Relaxed crystal structures

TlRe3Se4Cl2 (P-1), relaxed in r2SCAN+rVV10:
{"group": "P-1", "cell": {"a": 6.592, "b": 8.764, "c": 8.843, "alpha": 84.94, "beta": 82.5, "gamma": 68.87}, "sites": [["Tl", "2i", 0.2012, 0.1312, 0.4672], ["Re", "2i", 0.2757, 0.4204, 0.0244], ["Re", "2i", 0.3221, 0.6839, 0.1047], ["Re", "2i", 0.4068, 0.6032, 0.8158], ["Se", "2i", 0.021, 0.7152, 0.942], ["Se", "2i", 0.2001, 0.4967, 0.3005], ["Se", "2i", 0.3628, 0.3423, 0.7505], ["Se", "2i", 0.4558, 0.8555, 0.8979], ["Cl", "2i", 0.0849, 0.9218, 0.2414], ["Cl", "2i", 0.2873, 0.7412, 0.5758]]}

Tl6SeCl4 (P4/mnc), relaxed in r2SCAN+rVV10:
{"group": "P4/mnc", "cell": {"a": 8.323, "c": 9.289}, "sites": [["Se", "2a", 0, 0, 0], ["Tl", "4e", 0, 0, 0.3107], ["Tl", "8h", 0.128, 0.3343, 0], ["Cl", "8g", 0.1638, 0.6638, 0.25]]}

Tl2SeCl6 (Fm-3m), relaxed in r2SCAN+rVV10:
{"group": "Fm-3m", "cell": {"a": 9.779}, "sites": [["Se", "4a", 0, 0, 0], ["Tl", "8c", 0.25, 0.25, 0.25], ["Cl", "24e", 0.2462, 0, 0]]}

Tl3SeCl (Pnma), relaxed in r2SCAN+rVV10:
{"group": "Pbnm", "cell": {"a": 6.848, "b": 8.824, "c": 10.146}, "sites": [["Se", "4b", 0.5, 0, 0], ["Cl", "4c", 0.9132, 0.1581, 0.25], ["Tl", "4c", 0.1995, 0.4104, 0.25], ["Tl", "8d", 0.6228, 0.3374, 0.0703]]}

Tl2Se3Cl2 (C2), relaxed in r2SCAN+rVV10:
{"group": "C2", "cell": {"a": 21.084, "b": 4.065, "c": 4.8, "beta": 95.81}, "sites": [["Se", "2a", 0, 0.236, 0], ["Se", "4c", 0.0424, 0.8688, 0.6783], ["Tl", "4c", 0.1691, 0.8607, 0.2204], ["Cl", "4c", 0.1929, 0.3666, 0.7205]]}

Tl2Se4Cl (C2), relaxed in r2SCAN+rVV10:
{"group": "C2", "cell": {"a": 23.174, "b": 4.392, "c": 8.948, "beta": 112.17}, "sites": [["Se", "4c", 0.9688, -0.0024, 0.0783], ["Se", "4c", 0.0215, 0.3204, 0.2986], ["Se", "4c", 0.09, 0, 0.5027], ["Se", "4c", 0.1926, 0.1091, 0.5148], ["Tl", "4c", 0.1501, 0.5983, 0.2327], ["Tl", "4c", 0.1731, 0.5473, 0.784], ["Cl", "4c", 0.1938, 0.0934, 0.0461]]}

TlSe3Cl (P2), relaxed in r2SCAN+rVV10:
{"group": "P2", "cell": {"a": 7.243, "b": 4.133, "c": 4.806, "beta": 91.35}, "sites": [["Se", "1a", 0, 0.365, 0], ["Se", "2e", 0.1236, 0.0074, 0.3428], ["Tl", "1d", 0.5, 0.4674, 0.5], ["Cl", "1c", 0.5, -0.0249, 0]]}

Tl2Se3Cl2 (C2), relaxed in r2SCAN+rVV10:
{"group": "C2", "cell": {"a": 21.076, "b": 4.148, "c": 4.791, "beta": 98.69}, "sites": [["Se", "2a", 0, 0.363, 0], ["Se", "4c", 0.0431, 0.0071, 0.3693], ["Tl", "4c", 0.1692, 0.5338, 0.7099], ["Cl", "4c", 0.1891, 1.0416, 0.2042]]}

TlSeCl (P2), relaxed in r2SCAN+rVV10:
{"group": "P2", "cell": {"a": 12.76, "b": 4.021, "c": 4.956, "beta": 90.19}, "sites": [["Se", "1a", 0, 0.363, 0], ["Se", "2e", 0.0687, -0.2748, 0.339], ["Tl", "2e", 0.285, 0.2682, 0.5045], ["Cl", "2e", 0.282, 0.7456, -0.0125], ["Cl", "1d", 0.5, 0.6662, 0.5], ["Tl", "1c", 0.5, 1.1229, 0]]}

Tl2Se3Cl2 (P2), relaxed in r2SCAN+rVV10:
{"group": "P2", "cell": {"a": 10.282, "b": 4.013, "c": 4.931, "beta": 104.31}, "sites": [["Se", "1a", 0, 0.363, 0], ["Se", "2e", 0.0885, 0.7265, 0.3845], ["Tl", "2e", 0.3668, 0.2595, 0.6849], ["Cl", "2e", 0.3626, 0.7534, 0.1714]]}

TlSe3Cl (P2/c), relaxed in r2SCAN+rVV10:
{"group": "P2/c", "cell": {"a": 4.804, "b": 4.125, "c": 14.54, "beta": 91.28}, "sites": [["Cl", "2a", 0, 0, 0], ["Tl", "2b", 0.5, 0.5, 0], ["Se", "2e", 0, 0.3865, 0.25], ["Se", "4g", 0.343, 0.0288, 0.3117]]}

TlSe3Cl (P2), relaxed in r2SCAN+rVV10:
{"group": "P2", "cell": {"a": 7.692, "b": 8.241, "c": 4.774, "beta": 91}, "sites": [["Se", "1a", 0, 0.116, 0], ["Se", "2e", 0.1057, 0.9202, 0.6803], ["Se", "1c", 0.5, 0.3281, 0], ["Se", "2e", 0.6135, 0.1471, 0.6702], ["Tl", "1a", 0, 0.5369, 0], ["Tl", "1c", 0.5, 0.7387, 0], ["Cl", "2e", 0.2649, 0.6077, 0.4702]]}

TlSeCl (P1), relaxed in r2SCAN+rVV10:
{"group": "P1", "cell": {"a": 4.099, "b": 4.84, "c": 13.29, "alpha": 89.21, "beta": 81.52, "gamma": 89.72}, "sites": [["Tl", "1a", 0, 0, 0], ["Tl", "1a", 0.0493, 0.5101, 0.8025], ["Tl", "1a", 0.3939, 0.4783, 0.2516], ["Se", "1a", 0.109, 0.0551, 0.52], ["Se", "1a", 0.715, 0.392, 0.5894], ["Se", "1a", 0.7848, 0.7184, 0.4538], ["Cl", "1a", 0.4837, 0.4982, 0.0224], ["Cl", "1a", 0.5705, 0.9924, 0.785], ["Cl", "1a", 0.9157, 0.0002, 0.2251]]}
